Relaxed structures: Fm-3m YB12(100) on Fm-3m MgS(100)

1 cell of YB12(100) on 2 of MgS(100), with [01-1] along [001]; the film is strained by −2.2% and −2.2% in the plane and +1.3% along its normal. The learned potential PET-MAD placed the film on the substrate, for up to three pairs of terminations. DFT then relaxed up to 6 Å on each side of the interface, with the rest of the substrate held and the rest of the film rigid, and the same atoms of each slab alone.

The interface (36 B, 14 Mg, 14 S and 3 Y atoms), relaxed in r2SCAN+rVV10:
67
Lattice="3.6629 3.6629 0 -3.6629 3.6629 0 0 0 40.96" pbc="T T F"
S -1.833 5.491 6.605
S 1.83 5.491 6.605
Mg -0.003 3.662 6.788
Mg 3.66 3.662 6.788
Mg 1.831 1.831 9.216
Mg 1.831 5.494 9.216
S -0.001 3.66 9.296
S -0.001 7.323 9.296
Mg 0 0 11.86
S -1.831 1.832 11.86
S 1.831 1.831 11.86
Mg 0 3.663 11.86
S 0 0 14.45
Mg -1.831 1.831 14.45
Mg 1.831 1.831 14.45
S 0 3.663 14.45
Mg 0 0 17.04
S -1.831 1.831 17.04
S 1.831 1.831 17.04
Mg 0 3.663 17.04
Mg -1.826 1.838 19.607
S -3.656 3.656 19.642
Mg -1.827 5.498 19.599
S 0.01 3.672 19.654
S -1.673 1.807 22.206
S 1.767 1.781 22.231
Mg 0.041 7.256 22.289
Mg 0.064 3.688 22.384
B 1.424 5.663 24.137
B -1.511 5.686 24.2
B -0.027 6.482 24.501
B -0.011 4.84 24.559
B -0.998 1.993 25.28
B 0.883 1.997 25.302
B -0.066 0.553 25.508
B -0.078 3.436 25.486
B -1.301 3.199 26.768
B 1.158 3.213 26.768
B -2.498 4.447 26.775
B 2.359 4.458 26.768
Y -0.081 5.672 26.929
B -1.386 1.997 28.043
B 1.239 1.996 28.046
B -0.072 0.829 28.103
B -0.071 3.162 28.103
B -0.073 4.354 29.324
B -1.248 5.654 29.29
B 1.104 5.655 29.293
B -0.074 6.957 29.336
Y -0.072 1.982 30.586
B -2.522 3.22 30.595
B 2.375 3.216 30.595
B -1.344 4.439 30.572
B 1.198 4.438 30.571
B -0.072 4.372 31.769
B -1.293 5.636 31.877
B 1.149 5.637 31.874
B -0.073 6.892 31.892
B -0.073 3.166 32.95
B -1.363 1.987 33.148
B -0.072 0.656 33.213
B 1.218 1.988 33.151
B -2.294 4.336 34.187
B 2.148 4.341 34.188
Y -0.074 5.679 34.27
B -1.001 3.231 34.409
B 0.854 3.232 34.409

The strained slab of Fm-3m YB12(100) alone (36 B and 3 Y atoms), relaxed in r2SCAN+rVV10:
39
Lattice="3.6629 3.6629 0 -3.6629 3.6629 0 0 0 23.04" pbc="T T F"
B -0.037 4.83 6.514
B -1.431 5.664 6.544
B 1.357 5.664 6.544
B -0.037 6.5 6.517
B -0.954 2.003 7.424
B 0.88 2.003 7.423
B -0.037 0.555 7.576
B -0.037 3.452 7.582
B -1.257 3.234 8.863
B 1.184 3.234 8.863
B -2.483 4.431 8.862
B 2.41 4.432 8.863
Y -0.036 5.669 9.058
B -1.354 2.002 10.125
B 1.28 2.001 10.123
B -0.037 0.844 10.217
B -0.036 3.154 10.216
B -0.037 4.359 11.42
B -1.212 5.659 11.386
B 1.14 5.66 11.39
B -0.038 6.962 11.432
Y -0.036 1.987 12.682
B -2.486 3.225 12.691
B 2.411 3.221 12.691
B -1.308 4.444 12.668
B 1.234 4.443 12.667
B -0.036 4.377 13.866
B -1.257 5.641 13.973
B 1.185 5.642 13.97
B -0.037 6.897 13.988
B -0.037 3.171 15.047
B -1.327 1.992 15.244
B 1.254 1.993 15.248
B -0.036 0.661 15.309
B -2.258 4.341 16.283
B 2.184 4.346 16.284
Y -0.038 5.684 16.366
B -0.965 3.236 16.505
B 0.89 3.237 16.505

The interface (36 B, 14 Mg, 14 S and 3 Y atoms), relaxed in r2SCAN+rVV10:
67
Lattice="3.6629 3.6629 0 -3.6629 3.6629 0 0 0 43.2" pbc="T T F"
S -1.833 5.491 7.497
S 1.83 5.491 7.497
Mg -0.003 3.662 7.681
Mg 3.66 3.662 7.681
Mg 1.831 1.831 10.109
Mg 1.831 5.494 10.109
S -0.001 3.66 10.188
S -0.001 7.323 10.188
Mg 0 0 12.752
S -1.831 1.832 12.752
S 1.831 1.831 12.752
Mg 0 3.663 12.752
S 0 0 15.342
Mg -1.831 1.831 15.342
Mg 1.831 1.831 15.342
S 0 3.663 15.342
Mg 0 0 17.933
S -1.831 1.831 17.933
S 1.831 1.831 17.933
Mg 0 3.663 17.933
S 0.003 0.027 20.505
S 0 3.64 20.51
Mg -1.8 5.498 20.498
Mg 1.804 5.495 20.519
S 1.766 5.493 23.036
Mg 0.012 0.087 23.058
Mg 0 3.582 23.078
S -1.747 5.503 23.137
B -0.242 2.816 25.848
B -0.241 0.955 25.852
Y -1.489 5.545 25.946
B -2.846 3.327 26.118
B 0.818 4.101 26.123
B 0.813 5.548 27.019
B -1.486 3.16 27.093
B 2.18 4.273 27.092
B -0.263 1.887 27.285
B 2.175 3.124 28.384
B -1.488 4.311 28.383
B -0.255 5.548 28.354
B 0.923 1.885 28.464
Y -1.471 1.886 29.673
B 0.963 3.148 29.675
B -2.694 4.285 29.677
B -0.239 4.334 29.653
B -0.233 6.763 29.65
B 0.891 1.886 30.934
B -0.169 5.55 30.931
B 2.191 3.064 30.963
B -1.47 4.375 30.976
B -0.325 1.886 32.137
B 1.048 5.55 32.134
B -1.471 3.202 32.213
B 2.192 4.232 32.206
Y -1.47 5.547 33.313
B -0.25 0.66 33.475
B -2.698 3.105 33.479
B -0.245 3.11 33.478
B 0.97 4.327 33.477
B -0.023 1.887 34.741
B 0.743 5.55 34.751
B -1.47 2.808 34.909
B 2.193 4.628 34.908
B 1.355 1.881 35.786
B 2.191 3.293 35.811
B -1.473 4.14 35.822
B -0.639 5.546 35.789

The strained slab of Fm-3m YB12(100) alone (36 B and 3 Y atoms), relaxed in r2SCAN+rVV10:
39
Lattice="3.6629 3.6629 0 -3.6629 3.6629 0 0 0 23.04" pbc="T T F"
B -2.707 2.81 6.52
B 0.956 4.623 6.521
Y -1.471 5.548 6.672
B -0.119 0.444 6.789
B -0.118 3.326 6.789
B -0.133 1.885 7.72
B -1.47 3.185 7.764
B 2.193 4.249 7.765
B 1.024 5.548 7.976
B 0.934 1.885 9.05
B 2.197 3.094 9.056
B -1.466 4.342 9.054
B -0.184 5.548 9.143
B 0.944 3.1 10.336
B -2.713 4.333 10.338
Y -1.478 1.886 10.37
B -0.258 4.287 10.358
B -0.252 6.809 10.356
B 0.882 1.886 11.62
B 2.182 3.064 11.649
B -0.178 5.55 11.617
B -1.479 4.375 11.662
B -0.333 1.886 12.823
B 1.039 5.55 12.82
B -1.48 3.202 12.899
B 2.183 4.232 12.892
Y -1.479 5.547 13.999
B -0.26 0.66 14.161
B -2.707 3.105 14.165
B -0.254 3.11 14.164
B 0.961 4.327 14.163
B -0.031 1.887 15.427
B 0.734 5.55 15.437
B -1.479 2.808 15.595
B 2.184 4.629 15.594
B 1.346 1.881 16.472
B 2.183 3.293 16.497
B -1.482 4.14 16.508
B -0.648 5.546 16.475
